Relaxed surfaces of Y4ZnS3 (Pm-3m)

Miller indices refer to the conventional cell with roughly a = 5.7 Å. A slab's termination, or an adsorbate's site, needn't be the most stable one. Unless it was free, the lattice is the bulk crystal's, which may come from another functional.

A (100) slab (9 S, 12 Y and 3 Zn atoms), relaxed in r2SCAN with the first 8 atoms held:
24
Lattice="5.6134 0 0 0 5.6134 0 0 0 29.3334" pbc="T T F"
Zn 0 0 13.263
Y 2.807 0 13.263
Y 0 2.807 13.263
S 2.807 2.807 13.263
Y 0 0 16.07
S 2.807 0 16.07
S 0 2.807 16.07
Y 2.807 2.807 16.07
Zn 0 0 7.565
S 2.807 2.807 7.624
Y 2.807 0 7.752
Y 0 2.807 7.752
Y 0 0 10.428
Y 2.807 2.807 10.446
S 2.807 0 10.475
S 0 2.807 10.475
S 2.807 2.807 18.808
Zn 0 0 18.892
Y 2.807 0 18.9
Y 0 2.807 18.9
Y 2.807 2.807 21.445
Y 0 0 21.593
S 2.807 0 21.857
S 0 2.807 21.857
